Relaxed structures: Si0.71875Ge0.28125/Si on Si0.875Ge0.125(001)

Each layer is strained to the substrate's lattice, and an alloy is one quasirandom cell.

Bulk Si0.71875Ge0.28125, strained in its (001) plane (9 Ge and 23 Si atoms), relaxed in r2SCAN+rVV10:
32
Lattice="7.7202 0 0 0 7.7202 0 0 0 11.0137" pbc="T T T"
Ge 3.853 0.003 0.699
Si 0.013 3.88 0.719
Si 3.845 3.858 0.698
Si 0.006 7.699 0.721
Si 5.787 3.841 2.039
Si 5.81 0.02 2.07
Si 1.932 3.863 2.07
Si 1.91 7.717 2.101
Si 1.926 1.945 3.431
Si 5.794 1.937 3.43
Si 1.93 5.775 3.437
Ge 5.79 5.784 3.436
Si 0.004 1.958 4.788
Si 3.856 1.954 4.782
Si 0.027 5.762 4.809
Si 3.833 5.766 4.803
Ge 0.039 0.004 6.17
Ge 3.822 0 6.164
Si 3.872 3.86 6.164
Si 7.709 3.857 6.17
Si 5.791 3.865 7.519
Si 1.934 0 7.614
Ge 1.93 3.86 7.566
Ge 5.787 7.715 7.566
Si 1.951 1.918 8.954
Ge 5.769 1.968 8.952
Si 1.927 5.802 8.976
Ge 5.794 5.752 8.975
Si 3.832 1.958 10.335
Si 3.836 5.763 10.341
Ge 0.03 1.933 10.357
Si 0.024 5.786 10.362

A superlattice of the two layers (11 Ge and 85 Si atoms), relaxed in r2SCAN:
96
Lattice="7.7202 0 0 0 7.7202 0 0 0 32.7564" pbc="T T T"
Si 0.005 0.006 0.702
Ge 3.855 0.005 0.701
Si 0 3.855 0.687
Si 3.86 3.855 0.687
Si 5.792 3.835 2.039
Si 1.929 3.858 2.041
Si 1.905 0.002 2.092
Si 5.815 0.026 2.068
Si 1.926 1.949 3.422
Si 5.795 1.937 3.433
Si 1.924 5.771 3.418
Ge 5.796 5.785 3.43
Si 0.007 1.96 4.786
Si 3.854 1.956 4.779
Si 0.031 5.761 4.805
Si 3.83 5.764 4.789
Ge 0.042 0.003 6.17
Si 3.871 3.863 6.159
Si 7.71 3.857 6.169
Ge 3.819 7.718 6.16
Si 5.79 3.866 7.517
Ge 1.931 3.861 7.569
Si 1.936 7.719 7.619
Ge 5.787 7.715 7.568
Si 1.952 1.919 8.959
Ge 5.768 1.971 8.957
Ge 5.794 5.749 8.981
Si 1.928 5.801 8.983
Si 3.831 1.961 10.345
Ge 0.032 1.936 10.368
Si 0.026 5.783 10.372
Si 3.835 5.76 10.35
Ge 3.854 0.003 11.719
Si 3.841 3.858 11.729
Si 0.006 7.698 11.742
Si 0.018 3.882 11.752
Si 5.81 0.019 13.092
Si 5.786 3.842 13.067
Si 1.933 3.864 13.117
Si 1.91 7.716 13.121
Si 1.925 1.93 14.465
Si 5.794 1.936 14.451
Si 1.931 5.79 14.477
Ge 5.788 5.785 14.465
Si 3.862 1.929 15.813
Si 7.718 1.935 15.821
Si 0.022 5.786 15.846
Si 3.838 5.791 15.848
Si 0.001 0.005 17.182
Si 3.858 0.008 17.184
Si 0.003 3.855 17.19
Si 3.857 3.853 17.183
Si 1.929 0.007 18.541
Si 5.79 0.001 18.536
Si 1.931 3.853 18.544
Si 5.788 3.859 18.538
Si 1.93 1.929 19.903
Si 5.79 1.93 19.894
Si 1.93 5.791 19.89
Si 5.789 5.79 19.891
Si 0 5.79 21.246
Si 3.86 5.791 21.246
Si 3.862 1.929 21.251
Si 7.718 1.93 21.251
Si 3.86 3.861 22.602
Si 7.719 3.861 22.603
Si 3.86 7.719 22.603
Si 7.719 7.719 22.603
Si 1.93 0 23.957
Si 1.93 3.86 23.957
Si 5.789 3.861 23.958
Si 5.789 7.719 23.958
Si 1.931 1.93 25.312
Si 5.789 1.929 25.312
Si 1.931 5.791 25.312
Si 5.789 5.791 25.312
Si 0 1.928 26.665
Si 3.86 1.93 26.669
Si -0.001 5.792 26.664
Si 3.86 5.79 26.668
Si 3.861 3.861 28.025
Si 7.719 3.861 28.014
Si 0 7.719 28.022
Si 3.86 7.719 28.023
Si 5.79 -0.001 29.379
Si 1.924 3.863 29.371
Si 5.796 3.861 29.375
Si 1.93 7.717 29.378
Si 1.926 1.933 30.723
Si 5.794 1.931 30.731
Si 1.926 5.787 30.735
Si 5.795 5.789 30.733
Si 0.005 1.928 32.089
Si 3.856 1.952 32.068
Si 3.861 5.768 32.078
Si 7.719 5.792 32.1
